Relaxed point defects in YInO3 (Pnma)

Each is one defect in a periodic cell, named by the atoms that it adds and removes. Nearby atoms may have rearranged, and its site needn't be the most stable one. Unless it was free, the lattice is the bulk crystal's, which may come from another functional.

O in place of one In atom (In15O49Y16, charge -1), loosely relaxed in r2SCAN:
80
Lattice="0 0 10.9673 -5.8076 -8.1193 5.4836 5.8076 -8.1193 5.4836" pbc="T T T"
Y -0.304 -1.909 2.625
O 1.021 -3.564 3.662
O -1.884 -3.25 4.461
O -0.358 -6.014 4.775
O 4.852 -7.64 5.284
Y -2.56 -6.174 5.527
Y 3.161 -5.855 5.537
In -0.131 -3.948 5.461
In 0.094 -8.023 5.574
O 0.38 -1.978 6.258
O 1.757 -4.435 6.457
O -3.762 -7.655 6.587
O 1.84 -7.319 6.608
O -1.294 -4.808 7.054
O 3.253 -10.114 7.418
O -2.459 -10.188 7.508
O -0.835 -7.725 7.479
O 4.928 -7.909 7.734
Y 0.396 -5.917 8.091
In 2.847 -12.061 8.269
Y -0.33 -10.082 8.284
In 2.935 -8.081 8.278
In -2.764 -8.082 8.381
Y -0.228 -1.834 8.384
O -3.333 -6.09 9.011
O 2.489 -6.008 9.028
O 0.87 -3.688 8.989
O 0.799 -11.899 9.087
O -4.522 -8.863 9.371
O 1.257 -8.92 9.372
O -0.606 -14.534 10.028
O -1.915 -11.889 10.007
O -1.68 -8.977 9.979
O -1.917 -3.662 10.034
O 3.911 -8.412 10.222
O -0.444 -6.176 10.177
Y -3.319 -10.335 10.799
In -5.718 -8.065 10.921
In 0.073 -4.13 10.913
In -0.029 -12.061 11.042
Y 2.603 -9.921 11.047
In -0.013 -8.135 10.963
Y -2.568 -5.799 11.045
Y 3.315 -6.255 11.061
O 0.502 -2.25 11.665
O 0.454 -10.182 11.838
O 1.689 -12.914 11.947
O 1.867 -7.741 11.963
O -3.996 -7.276 11.977
O 1.711 -4.934 12.001
O -1.195 -13.003 12.581
O -1.202 -4.68 12.653
O -2.43 -10.125 12.835
O -0.897 -7.672 12.849
O 4.833 -7.618 12.799
O 3.371 -10.132 13.139
Y 0.41 -14.381 13.442
In -2.847 -8.061 13.592
Y 0.329 -5.964 13.632
In 2.875 -4.058 13.565
In 2.855 -12.188 13.655
In -2.889 -12.091 13.745
In 2.93 -8.045 13.745
Y -0.373 -9.929 13.915
O 2.463 -6.096 14.433
O -3.272 -6 14.416
O 1.068 -11.507 14.671
O -4.465 -8.759 14.655
O 1.282 -8.73 14.91
O -1.842 -11.267 15.366
O 4.194 -8.693 15.415
O -1.725 -8.408 15.475
O -0.362 -14.167 15.588
In -0.132 -12.144 16.332
Y 2.461 -10.286 16.321
Y -3.371 -9.644 16.442
O 0.371 -10.119 17.172
O 1.744 -12.539 17.407
O -1.222 -12.923 17.991
Y 0.429 -14.123 18.984

O in place of one In atom (In15O49Y16, charge -3), loosely relaxed in r2SCAN:
80
Lattice="0 0 10.9673 -5.8076 -8.1193 5.4836 5.8076 -8.1193 5.4836" pbc="T T T"
Y -0.341 -1.885 2.642
In 2.913 -4.09 2.812
O 1.133 -3.353 3.787
O -1.706 -3.321 4.36
O -0.442 -6.06 4.739
Y -2.651 -6.148 5.49
In -0.012 -4.031 5.493
In 0.018 -8.045 5.568
Y 3.602 -6.649 5.633
O 0.37 -2.004 6.379
O 1.795 -4.71 6.461
O -3.774 -7.66 6.597
O 1.807 -7.584 6.61
O -1.279 -4.868 7.05
O 3.253 -10.199 7.437
O -2.52 -10.126 7.543
O 4.673 -7.858 7.459
O -0.814 -7.811 7.532
Y 0.419 -5.965 8.062
Y -0.314 -10.278 8.164
In -2.755 -8.086 8.349
In 2.815 -8.188 8.376
Y -0.374 -1.961 8.618
O -3.367 -6.042 8.987
O 0.905 -3.765 9.024
O 2.459 -6.121 9.055
O 1.123 -11.719 9.2
O -4.745 -8.644 9.251
O 1.119 -8.988 9.403
O -0.686 -13.735 9.885
O -1.698 -11.249 9.861
O -1.795 -3.513 9.943
O 3.803 -8.542 10.241
O -0.404 -6.185 10.164
O -2.065 -8.409 10.301
O 0.116 -14.722 10.682
Y -3.376 -10.152 10.819
Y 2.522 -10.249 10.897
In -0.042 -8.183 10.976
In 5.757 -8.136 11.003
Y -2.556 -6.109 11.039
In 0.082 -4.218 10.955
In -0.101 -12.029 11.053
Y 3.271 -6.198 11.093
O 0.427 -2.283 11.672
O 1.791 -12.71 11.89
O 0.421 -10.152 11.874
O 1.723 -7.54 12.044
O -4.119 -7.403 12.04
O 1.809 -4.826 12.083
O -1.157 -13.057 12.604
O -1.141 -4.871 12.612
O 4.684 -7.362 12.711
O -2.448 -10.197 12.829
O -1.015 -7.73 12.848
O 3.359 -10.152 12.949
Y 0.402 -14.521 13.337
In -2.885 -12.198 13.647
In -2.938 -8.163 13.636
Y 0.425 -6.207 13.648
In 2.876 -12.191 13.672
In 2.918 -8.125 13.691
In -2.827 -4.06 13.666
Y -0.427 -9.947 13.932
O -3.253 -6.074 14.365
O 2.527 -6.09 14.559
O 1.14 -11.409 14.689
O -4.503 -8.934 14.704
O 1.062 -8.524 14.736
O -1.858 -11.396 15.344
O 3.884 -8.695 15.452
O -1.803 -8.502 15.507
O -0.436 -14.202 15.574
In -0.054 -12.21 16.261
Y 2.522 -10.201 16.3
Y -3.38 -9.799 16.456
O 0.377 -10.157 17.06
O 1.777 -12.717 17.39
O -1.046 -12.592 18.151
Y 0.459 -14.048 18.98

O in place of one In atom (In15O49Y16, charge +2, atomic moments summing to 0.9 μB), loosely relaxed in r2SCAN:
80
Lattice="0 0 10.9673 -5.8076 -8.1193 5.4836 5.8076 -8.1193 5.4836" pbc="T T T"
Y -0.351 -1.977 2.737
O 1.11 -3.379 3.76
O -1.86 -3.245 4.451
O -0.359 -5.993 4.748
O 5.357 -7.745 5.394
In -0.102 -3.953 5.434
In 0.056 -8.056 5.577
Y -2.502 -6.187 5.617
Y 3.127 -5.841 5.618
O 0.389 -1.919 6.216
O -3.845 -7.711 6.499
O 1.782 -4.386 6.496
O 4.784 -7.607 6.645
O 1.758 -7.288 6.606
O -1.21 -4.595 7.125
O -1.073 -7.44 7.274
O 3.29 -10.067 7.426
O -2.49 -10.175 7.519
Y 0.333 -5.863 8.128
In 2.697 -8.159 8.244
In 2.882 -12.125 8.298
Y -0.387 -10.337 8.331
In -2.805 -8.133 8.323
Y -0.304 -2.032 8.345
O -4.833 -8.481 9.04
O -3.301 -6.09 8.981
O 2.489 -6.089 8.988
O 0.951 -3.675 9.107
O 0.878 -11.966 9.184
O 1.118 -8.998 9.34
O 4.016 -8.489 9.864
O -1.847 -11.874 10.043
O -1.783 -8.945 9.975
O -1.894 -3.684 10.037
O -0.491 -14.645 10.237
O -0.425 -6.179 10.205
Y -3.273 -10.346 10.912
In -0.032 -8.161 10.942
In -5.725 -8.04 10.926
Y 2.622 -9.89 10.984
Y -2.548 -5.835 11.028
In 0.058 -4.117 10.996
In 0.02 -12.082 11.128
Y 3.312 -6.192 11.056
O 0.478 -2.218 11.757
O 0.472 -10.172 11.851
O 1.93 -7.756 11.882
O 1.696 -12.986 12.045
O -3.982 -7.316 11.981
O 1.735 -4.933 12.049
O -1.168 -12.983 12.666
O 4.749 -7.475 12.673
O -1.166 -4.706 12.715
O -0.903 -7.702 12.817
O -2.488 -10.119 12.961
O 3.353 -10.12 13.076
Y 0.473 -14.383 13.537
In -2.823 -8.018 13.638
Y 0.347 -6.081 13.634
In 2.844 -4.066 13.632
In 2.838 -12.164 13.674
In 2.951 -8.044 13.739
In -2.859 -12.145 13.807
Y -0.36 -9.944 13.926
O -3.292 -6.066 14.487
O 2.509 -6.086 14.495
O 1.087 -11.491 14.72
O -4.531 -8.794 14.653
O 1.247 -8.686 14.876
O 4.133 -8.899 15.338
O -1.848 -11.344 15.451
O -1.74 -8.489 15.458
O -0.374 -14.131 15.612
Y 2.487 -10.285 16.327
In -0.094 -12.118 16.379
Y -3.345 -9.795 16.443
O 0.401 -10.093 17.255
O 1.763 -12.588 17.469
O -1.135 -12.748 18.133
Y 0.454 -14.098 18.965

O in place of one In atom (In15O49Y16, charge -2, atomic moments summing to 0.9 μB), loosely relaxed in r2SCAN:
80
Lattice="0 0 10.9673 -5.8076 -8.1193 5.4836 5.8076 -8.1193 5.4836" pbc="T T T"
Y -0.314 -1.944 2.654
O 1.047 -3.537 3.704
O -1.839 -3.255 4.434
O -0.357 -6.011 4.76
Y -2.555 -6.196 5.521
Y 3.202 -5.882 5.521
In -0.12 -3.953 5.488
In 0.084 -8.032 5.565
O 0.375 -1.987 6.311
O 1.761 -4.485 6.477
O -3.774 -7.665 6.59
O 1.85 -7.336 6.592
O -1.286 -4.848 7.058
O 3.257 -10.147 7.434
O -2.465 -10.177 7.499
O -0.851 -7.715 7.458
O 4.914 -7.956 7.748
Y 0.41 -5.935 8.088
In 2.881 -12.093 8.253
Y -0.334 -10.086 8.265
In 2.926 -8.089 8.272
In -2.778 -8.089 8.376
Y -0.315 -1.833 8.497
O -3.359 -6.099 9.003
O 0.862 -3.693 9.016
O 0.867 -11.805 9.094
O 2.492 -6.023 9.052
O 1.226 -8.87 9.341
O -4.547 -8.86 9.369
O -0.432 -14.173 10.043
O -1.924 -11.829 10.005
O -1.703 -8.949 9.98
O -1.926 -3.728 10.04
O 3.89 -8.432 10.233
O -0.44 -6.188 10.167
Y -3.337 -10.319 10.812
O -0.623 -15.262 10.902
In -5.743 -8.101 10.941
In 0.073 -4.16 10.934
In -0.033 -12.067 11.021
Y 2.575 -9.969 10.98
In -0.012 -8.138 10.957
Y -2.565 -5.835 11.035
Y 3.321 -6.273 11.102
O 0.5 -2.277 11.695
O 0.435 -10.179 11.813
O 1.694 -12.923 11.937
O 1.842 -7.732 12.005
O -3.995 -7.318 11.958
O 1.72 -4.949 12.019
O -1.191 -12.974 12.611
O -1.173 -4.74 12.665
O -2.44 -10.138 12.841
O -0.953 -7.684 12.814
O 4.822 -7.562 12.789
O 3.357 -10.209 12.995
Y 0.387 -14.422 13.404
In 2.85 -12.203 13.641
In -2.88 -8.081 13.602
Y 0.373 -6.074 13.635
In 2.864 -4.047 13.583
In -2.905 -12.101 13.752
In 2.95 -8.11 13.774
Y -0.389 -9.937 13.884
O 2.517 -6.098 14.428
O -3.282 -6.012 14.416
O 1.088 -11.467 14.673
O -4.484 -8.785 14.67
O 1.145 -8.638 14.814
O -1.844 -11.265 15.366
O 3.991 -8.914 15.38
O -1.768 -8.394 15.493
O -0.37 -14.173 15.591
In -0.112 -12.134 16.31
Y 2.524 -10.248 16.298
Y -3.391 -9.662 16.44
O 0.393 -10.111 17.167
O 1.718 -12.626 17.435
O -1.212 -12.863 17.994
Y 0.456 -14.08 18.912

Y in place of one O atom (In16O47Y17, charge +3), loosely relaxed in r2SCAN:
80
Lattice="0 0 10.9673 -5.8076 -8.1193 5.4836 5.8076 -8.1193 5.4836" pbc="T T T"
Y -0.351 -1.985 2.909
O 1.178 -3.462 3.689
O -1.663 -3.424 4.342
O -0.417 -6.065 4.615
In 0.041 -4.071 5.38
In 0.03 -7.982 5.455
Y -2.536 -6.102 5.64
Y 3.286 -5.947 5.627
O 0.45 -1.986 6.107
O 1.886 -4.41 6.375
O -4.023 -7.669 6.468
O 1.77 -7.322 6.508
O 4.596 -7.542 7.046
O -1.169 -4.686 6.997
O -1.201 -7.348 7.131
O -2.343 -10.17 7.464
O 3.361 -10.145 7.472
Y 0.407 -5.959 8.001
Y -0.298 -1.877 8.14
In -2.796 -8.154 8.247
In 2.905 -8.076 8.189
In -2.748 -4.075 8.177
Y -0.192 -10.311 8.459
O 2.52 -6.025 8.864
O -3.327 -6.157 9.045
O 0.636 -3.706 8.963
O 1.26 -8.863 9.234
O -4.59 -8.736 9.251
O 1.284 -11.652 9.493
O -1.685 -11.651 9.876
O 4.091 -8.746 9.853
O -1.716 -8.63 10.065
O -0.129 -6.179 10.13
O -2.461 -3.954 10.246
O -0.361 -14.228 10.31
Y -3.253 -10.261 10.731
Y 2.664 -10.177 10.769
In 0.285 -8.183 10.911
In 5.797 -8.115 10.937
Y 3.225 -5.918 10.946
In -0.014 -4.036 10.939
In 0.044 -12.158 11.089
Y -2.005 -6.487 11.059
O 0.533 -10.15 11.725
O 0.329 -2.083 11.729
O -4.052 -7.085 11.947
O 1.982 -7.543 11.963
O 1.623 -4.788 12.096
O 1.74 -12.908 12.199
O -1.171 -4.921 12.535
O -0.942 -7.711 12.713
O -1.114 -12.683 12.781
O 3.342 -10.23 12.912
O -2.573 -10.041 12.883
O 4.925 -7.684 12.853
Y 0.326 -14.388 13.322
Y -0.412 -9.858 13.621
Y 0.489 -6.121 13.557
In -3.006 -12.031 13.706
In 2.979 -8.146 13.726
In -2.948 -8.044 13.701
In -2.791 -4.143 13.707
O -3.322 -6.126 14.516
O 2.598 -6.131 14.502
O -4.612 -8.808 14.77
O 1.196 -8.826 14.763
O 4.068 -9.047 15.333
O -0.464 -14.333 15.438
O -1.698 -8.814 15.364
O -2.572 -11.692 15.709
Y 1.298 -13.361 16.124
In -0.596 -11.332 16.336
In 5.688 -8.192 16.339
Y 2.472 -10.123 16.489
Y -3.389 -9.812 16.497
O 0.406 -9.791 17.428
O -1.179 -12.814 17.934
O 1.418 -12.321 17.904
In -2.873 -12.203 19.107
Y 0.294 -14.056 19.181

Y in place of one O atom (In16O47Y17, charge +5), loosely relaxed in r2SCAN:
80
Lattice="0 0 10.9673 -5.8076 -8.1193 5.4836 5.8076 -8.1193 5.4836" pbc="T T T"
Y -0.312 -1.9 2.711
In 2.837 -4.032 2.81
O 1.099 -3.214 3.846
O -0.391 -5.989 4.832
O -2.256 -3.778 5.047
Y -2.571 -6.257 5.423
In -0.08 -3.967 5.503
In 0.024 -8.059 5.556
Y 3.273 -6.15 5.638
O -3.947 -7.889 6.186
O 0.418 -1.964 6.251
O 1.863 -4.576 6.46
O 1.738 -7.428 6.593
O 4.611 -7.77 7.034
O -1.238 -7.248 7.247
O -2.452 -10.26 7.317
O -3.753 -5.52 7.424
O -0.941 -4.415 7.517
O 3.273 -10.235 7.637
In -2.977 -8.413 7.962
Y 0.806 -5.87 7.972
Y -0.291 -10.449 8.137
In 2.841 -8.203 8.196
Y -0.344 -2.278 8.318
In 2.931 -12.129 8.504
Y -2.015 -5.782 8.804
O 2.777 -6.137 8.933
O -4.775 -8.403 9.069
O 0.954 -11.908 9.214
O 1.008 -8.928 9.257
O 1.249 -3.624 9.282
O 4.177 -8.758 9.786
O -1.772 -11.208 9.869
O -2.148 -7.965 9.936
O -0.178 -6.047 10.048
O -0.406 -14.267 10.17
O -1.996 -4.107 10.225
Y -3.333 -9.91 10.801
Y 2.539 -9.815 10.776
In -0.068 -7.991 10.805
In -0.06 -0.089 10.773
In -0.198 -12.166 10.91
In 5.759 -8.083 11.035
Y 3.254 -6.076 11.131
In 0.065 -4.152 11.06
O 0.357 -2.136 11.627
O 1.875 -7.759 11.778
Y -2.49 -5.986 11.786
O 0.739 -10.609 11.995
O -4.103 -7.474 12.033
O 1.723 -4.852 12.16
O -1.132 -12.981 12.563
O 4.585 -7.306 12.62
O -1.039 -7.61 12.654
O -2.374 -10.106 12.787
O 3.451 -9.987 12.799
O -1.059 -4.649 12.942
In 2.306 -11.621 13.103
Y 0.067 -14.512 13.63
In -2.738 -12.074 13.623
In -2.998 -8.249 13.672
In 2.969 -8.094 13.743
Y 0.435 -6.204 13.743
Y -0.362 -9.88 13.912
O -3.21 -6.152 14.231
O 2.579 -6.037 14.54
O -4.703 -8.924 14.641
O 1.027 -8.334 14.612
O 1.202 -11.309 14.806
O -1.667 -11.368 15.281
O 4.023 -9.083 15.324
O -1.793 -8.54 15.43
O -0.357 -14.141 15.717
Y -3.316 -10.108 16.206
In -0.014 -12.142 16.36
Y 2.632 -10.481 16.442
O 0.472 -10.053 17.112
O 1.74 -12.604 17.59
O -1.115 -12.589 18.161
Y 0.33 -14.058 19.032

Y in place of one O atom (In16O47Y17, charge +4, atomic moments summing to 0.7 μB), loosely relaxed in r2SCAN:
80
Lattice="0 0 10.9673 -5.8076 -8.1193 5.4836 5.8076 -8.1193 5.4836" pbc="T T T"
Y -0.306 -1.936 2.726
In 2.859 -4.021 2.824
O 1.12 -3.233 3.853
O -0.395 -6.009 4.804
O -2.158 -3.73 4.925
Y -2.553 -6.227 5.431
In -0.037 -3.997 5.494
In 0.036 -8.048 5.562
Y 3.32 -6.118 5.625
O -3.901 -7.908 6.099
O 0.402 -1.984 6.267
O 1.884 -4.606 6.473
O 1.779 -7.425 6.561
O 4.631 -7.755 7.016
O -1.191 -7.272 7.259
O -2.486 -10.193 7.378
O 3.313 -10.241 7.543
O -0.854 -4.479 7.462
O -3.739 -5.76 7.681
In -3.029 -8.298 7.965
Y 0.869 -5.934 8.019
Y -0.325 -10.348 8.158
In 2.863 -8.244 8.155
Y -0.408 -2.352 8.327
In 2.926 -12.115 8.438
Y -1.916 -5.72 8.817
O 2.871 -6.152 8.916
O 0.948 -11.851 9.132
O -4.806 -8.437 9.094
O 1.06 -8.87 9.216
O 1.236 -3.681 9.282
O 4.171 -8.757 9.783
O -1.768 -11.242 9.893
O -2.139 -7.986 9.955
O -0.384 -14.251 10.149
O -0.15 -6.112 10.132
O -1.909 -4.032 10.193
Y -3.326 -9.906 10.79
Y 2.564 -9.816 10.807
In -0.042 -0.077 10.76
In -0.115 -12.107 10.913
In -0.06 -8.11 10.883
In 5.756 -8.111 11.065
Y 3.261 -6.068 11.144
In 0.086 -4.158 11.08
O 0.378 -2.136 11.652
O 0.462 -10.18 11.82
O 1.918 -7.728 11.806
Y -2.458 -6.041 11.76
O -4.11 -7.471 12.045
O 1.751 -4.822 12.172
O -1.093 -12.924 12.576
O 4.59 -7.333 12.646
O -1.07 -7.597 12.716
O -2.444 -10.083 12.809
In 2.012 -11.75 12.943
O 3.32 -10.127 12.869
O -1.051 -4.677 12.925
In -2.747 -12.05 13.618
Y -0.026 -14.508 13.722
In -3.059 -8.235 13.712
In 2.961 -8.128 13.739
Y 0.454 -6.21 13.727
Y -0.424 -9.818 13.911
O -3.246 -6.137 14.263
O 2.591 -6.041 14.539
O -4.737 -9 14.64
O 1.033 -8.342 14.626
O 1.138 -11.313 14.745
O -1.69 -11.372 15.296
O 4.032 -9.069 15.32
O -1.786 -8.547 15.427
O -0.36 -14.142 15.811
Y -3.314 -10.107 16.243
In -0.02 -12.113 16.366
Y 2.626 -10.477 16.366
O 0.475 -10.055 17.12
O 1.778 -12.628 17.518
O -1.126 -12.56 18.152
Y 0.321 -14.023 19.014

Y in place of one O atom (In16O47Y17, charge +2, atomic moments summing to 0.7 μB), relaxed in r2SCAN:
80
Lattice="0 0 10.9673 -5.8076 -8.1193 5.4836 5.8076 -8.1193 5.4836" pbc="T T T"
Y -0.351 -1.991 2.904
O 1.178 -3.444 3.729
O -1.671 -3.422 4.346
O -0.397 -6.056 4.652
In 0.015 -4.058 5.418
In 0.052 -7.99 5.479
Y 3.276 -5.935 5.639
Y -2.514 -6.107 5.662
O 0.464 -1.968 6.124
O -4.017 -7.694 6.449
O 1.865 -4.408 6.405
O 1.765 -7.287 6.532
O 4.605 -7.55 7.034
O -1.182 -7.339 7.145
O -1.237 -4.6 7.073
O -2.344 -10.166 7.442
O 3.36 -10.145 7.477
Y 0.374 -5.907 8.025
Y -0.32 -1.941 8.135
In -2.792 -8.159 8.247
In 2.897 -8.064 8.184
Y -0.212 -10.289 8.473
O 2.509 -6.032 8.893
O -3.318 -6.212 9.043
O 0.688 -3.701 8.98
O 1.263 -8.867 9.248
O -4.609 -8.734 9.231
O 1.25 -11.662 9.43
O 4.097 -8.742 9.841
O -1.711 -11.638 9.89
O -1.724 -8.647 10.068
O -0.129 -6.199 10.141
O -0.398 -14.243 10.247
O -2.255 -4.005 10.304
Y 2.653 -10.17 10.728
Y -3.257 -10.254 10.758
In 0.264 -8.184 10.919
In -0.038 -4.044 10.944
Y 3.216 -5.919 10.966
In 0.034 -12.181 11.056
Y -2.033 -6.425 11.05
O 0.53 -10.17 11.714
O 0.318 -2.075 11.724
O -4.044 -7.095 11.931
O 1.963 -7.53 11.973
O 1.728 -12.974 12.072
O 1.61 -4.792 12.113
O -1.137 -4.94 12.605
O -0.951 -7.729 12.713
O -1.124 -12.733 12.751
O 3.366 -10.142 12.829
O 4.915 -7.635 12.828
O -2.529 -10.069 12.9
Y 0.356 -14.409 13.299
Y -0.354 -9.893 13.65
Y 0.489 -6.152 13.573
In 2.913 -4.082 13.636
In -2.981 -12.051 13.726
In 2.846 -12.062 13.67
In -2.927 -8.065 13.692
In 2.999 -8.136 13.716
In -2.78 -4.164 13.711
O -3.305 -6.146 14.524
O 2.594 -6.128 14.511
O -4.626 -8.816 14.735
O 1.199 -8.783 14.762
O 4.063 -9.077 15.319
O -0.47 -14.327 15.432
O -1.689 -8.818 15.383
O -2.603 -11.713 15.742
Y 1.282 -13.294 16.02
In 5.682 -8.184 16.309
In 0.001 -16.22 16.417
In -0.63 -11.305 16.384
Y 2.505 -10.195 16.485
Y -3.412 -9.82 16.473
O 0.458 -9.789 17.462
O 1.493 -12.358 17.836
O -1.167 -12.782 17.979
Y 0.335 -14.052 19.135

In in place of one O atom (In17O47Y16, charge +1), loosely relaxed in r2SCAN:
80
Lattice="0 0 10.9673 -5.8076 -8.1193 5.4836 5.8076 -8.1193 5.4836" pbc="T T T"
In 2.842 -4.01 2.797
Y -0.336 -1.857 2.824
O 1.147 -3.265 3.813
O -1.898 -3.724 4.53
O -0.316 -6.064 4.663
In 0.015 -4.009 5.439
In 0.126 -7.98 5.53
Y -2.469 -6.012 5.544
Y 3.268 -5.943 5.585
O 0.39 -1.986 6.229
O -3.92 -7.699 6.334
O 2.108 -7.629 6.338
O 1.727 -4.674 6.546
O 0.554 -9.746 6.704
O -1.09 -7.233 7.105
O 4.805 -7.802 7.203
O -1.171 -4.434 7.207
O -2.34 -10.134 7.321
O 3.337 -10.242 7.555
In -2.721 -8.126 8.148
Y 0.304 -5.81 8.174
In 2.915 -8.065 8.258
Y -0.448 -2.171 8.284
Y -0.301 -10.223 8.658
O -3.191 -6.202 8.969
O 2.465 -6.127 9.006
O -4.629 -8.58 9.119
O 0.87 -3.707 9.108
O 1.08 -11.843 9.188
O 1.298 -8.87 9.361
O -1.648 -8.77 9.903
O 4.139 -8.812 9.886
O -1.84 -11.62 10.062
O -1.886 -3.479 10.051
O -0.436 -14.214 10.168
O -0.359 -6.153 10.239
Y 2.639 -10.207 10.762
Y -3.276 -10.037 10.898
In -5.76 -8.071 10.948
In 0.153 -8.097 10.941
In 0.011 -12.245 11.05
Y -2.448 -6.237 11.046
In -0.056 -4.069 11.013
Y 3.316 -5.892 11.094
O 0.478 -10.221 11.627
O 0.289 -2.047 11.693
O -3.776 -7.832 11.814
O 1.744 -12.984 11.972
O 1.86 -7.449 11.999
O 1.625 -4.721 12.176
O 4.741 -7.294 12.582
O -1.182 -4.92 12.625
O -1.112 -12.939 12.741
O 3.281 -10.079 12.845
O -0.918 -7.834 12.812
O -2.432 -10.236 12.983
Y 0.501 -14.517 13.414
Y 0.431 -6.161 13.537
In -2.848 -4.147 13.636
In -2.891 -12.193 13.733
In 2.78 -12.104 13.687
Y -0.278 -9.931 13.675
In -2.894 -8.175 13.726
In 3 -8.064 13.655
O -3.303 -6.217 14.436
O 2.516 -6.081 14.503
O -4.675 -8.872 14.667
O 1.248 -8.832 14.814
O 4.137 -8.819 15.246
O -0.354 -14.246 15.491
O -1.629 -8.949 15.468
In 0.857 -12.486 15.573
O -2.525 -11.817 15.757
Y -3.539 -9.947 16.314
Y 2.66 -9.925 16.473
In -0.845 -11.014 16.749
O 1.787 -13.015 17.432
O -1.168 -12.592 18.224
Y 0.343 -13.97 19.041
In -0.033 -16.184 21.771

In in place of one O atom (In17O47Y16, charge +3), loosely relaxed in r2SCAN:
80
Lattice="0 0 10.9673 -5.8076 -8.1193 5.4836 5.8076 -8.1193 5.4836" pbc="T T T"
Y -0.344 -2.152 2.935
O 1.097 -3.636 3.736
O -1.783 -3.609 4.431
O -0.428 -6.199 4.725
Y 3.242 -6.242 5.549
Y -2.595 -6.015 5.524
In 0.031 -4.144 5.503
In 5.79 -8.125 5.576
O 0.347 -2.102 6.206
O 1.8 -7.701 6.516
O 1.793 -4.822 6.534
O -4.025 -7.409 6.576
O -1.085 -4.971 7.094
O 4.654 -7.396 7.202
O -1.019 -7.803 7.337
O -2.504 -10.17 7.501
O 3.336 -10.135 7.553
Y 0.511 -6.357 8.03
In 2.848 -4.096 8.235
Y -0.366 -10.079 8.284
In -2.931 -8.177 8.251
In 2.988 -8.097 8.281
Y -0.381 -1.895 8.28
In -2.116 -4.794 8.804
O 2.506 -6.101 9.054
O 1.131 -11.487 9.248
O -3.434 -6.274 9.208
O -4.661 -8.867 9.307
O 1.111 -8.645 9.297
O 1.153 -3.289 9.272
O -1.619 -3.11 9.843
O -1.753 -11.47 9.898
O 4.065 -8.792 9.926
O -0.612 -5.898 10.001
O -1.857 -8.6 10.122
O -0.432 -14.158 10.291
Y 2.583 -10.227 10.66
Y -3.331 -10.177 10.792
In -0.049 -12.145 10.937
In 5.789 -8.106 10.924
In 0.004 -8.176 11.049
In 0.035 -3.996 10.968
Y 3.295 -6.054 11.13
Y -2.538 -6.312 11.329
O 0.401 -1.983 11.818
O 0.49 -10.164 11.926
O 1.922 -4.462 11.871
O 1.8 -12.692 11.976
O 1.638 -7.306 12.048
O -4.208 -7.447 12.106
O 4.587 -7.53 12.617
O -1.099 -4.692 12.632
O -1.026 -12.534 12.809
O 3.298 -10.045 12.792
O -1.166 -7.587 12.785
O -2.74 -10.095 12.915
Y 0.366 -14.158 13.52
In 1.712 -11.192 13.53
Y 0.348 -6.029 13.64
In 2.81 -8.092 13.677
In -3.084 -8.097 13.781
Y -0.811 -9.988 13.862
O -3.381 -6.028 14.396
O 2.492 -6.08 14.453
O 1.059 -8.89 14.701
O -4.925 -8.486 14.692
O -1.706 -11.505 15.37
O -1.947 -8.712 15.466
O 3.889 -8.489 15.506
O -0.414 -14.187 15.611
In 0.062 -12.214 16.408
Y -3.288 -10.267 16.428
In -0.063 -8.195 16.425
Y 2.591 -10.031 16.484
O 2.04 -12.563 17.144
O 0.408 -10.215 17.159
O -1.046 -12.803 18.142
In 2.857 -12.183 19.101
Y 0.213 -14.326 19.182
In -2.846 -12.2 19.196

In in place of one O atom (In17O47Y16, charge +5), loosely relaxed in r2SCAN:
80
Lattice="0 0 10.9673 -5.8076 -8.1193 5.4836 5.8076 -8.1193 5.4836" pbc="T T T"
Y -0.31 -2.266 2.869
O 1.084 -3.756 3.678
O -1.726 -3.531 4.423
O -0.318 -6.31 4.669
Y 3.196 -6.254 5.461
Y -2.486 -6.22 5.52
In 0.064 -4.161 5.49
In 5.756 -8.112 5.6
O 0.337 -2.107 6.183
O 2.038 -4.597 6.41
O 1.777 -7.682 6.48
O -4.024 -7.52 6.578
O -0.916 -5.101 7.022
O 4.618 -7.239 7.169
O -1.092 -7.818 7.323
O -2.551 -10.223 7.497
O 3.329 -10.072 7.723
Y 0.521 -6.46 8.061
In 3.041 -8.012 8.247
Y -0.421 -1.852 8.241
In -2.971 -8.236 8.296
In 2.816 -4.033 8.301
Y -0.429 -10.042 8.389
In -2.139 -4.933 8.577
O 2.509 -6.006 9.008
O 1.093 -8.531 9.232
O 1.137 -11.458 9.316
O -4.736 -8.914 9.289
O -3.438 -6.32 9.281
O 1.086 -3.241 9.254
O -1.858 -3.219 9.646
O -1.74 -11.57 9.885
O -0.645 -5.957 9.993
O -1.82 -8.779 10.056
O 3.901 -8.386 10.104
O -0.395 -14.096 10.414
Y 2.615 -10.07 10.538
Y -3.341 -10.312 10.793
In -5.793 -8.101 10.939
In -0.019 -4.026 10.862
In -0.032 -12.109 10.977
In -0.046 -8.083 10.988
Y 3.282 -6.181 11.116
Y -2.593 -6.151 11.345
O 0.268 -2.012 11.737
O 0.538 -10.098 11.782
O 1.846 -4.524 11.832
O 1.585 -7.359 12.107
O -4.231 -7.33 12.122
O 2.069 -12.865 12.387
O -1.156 -4.602 12.595
O 3.313 -10.021 12.672
O 4.669 -7.662 12.728
O -1.191 -7.588 12.776
O -2.8 -10.086 12.912
O -0.441 -12.14 13.148
In 1.695 -11.064 13.33
Y 0.424 -14.196 13.589
Y 0.358 -5.949 13.562
In -3.125 -8.064 13.746
In 2.821 -8.149 13.677
Y -0.87 -9.886 13.768
O 2.502 -6.154 14.374
O -3.378 -6.005 14.441
O 1.211 -9.485 14.697
O -4.926 -8.46 14.721
O -1.741 -11.37 15.385
O -1.962 -8.606 15.471
O 3.867 -8.513 15.535
O -0.39 -14.108 15.643
Y -3.36 -10.19 16.425
In -0.079 -12.171 16.524
In -0.059 -8.292 16.454
Y 2.635 -10.122 16.589
O 1.992 -12.409 17.136
O 0.398 -10.21 17.26
O -1.124 -12.944 18.148
In -2.854 -12.238 19.137
In 2.819 -12.176 19.18
Y 0.185 -14.371 19.255
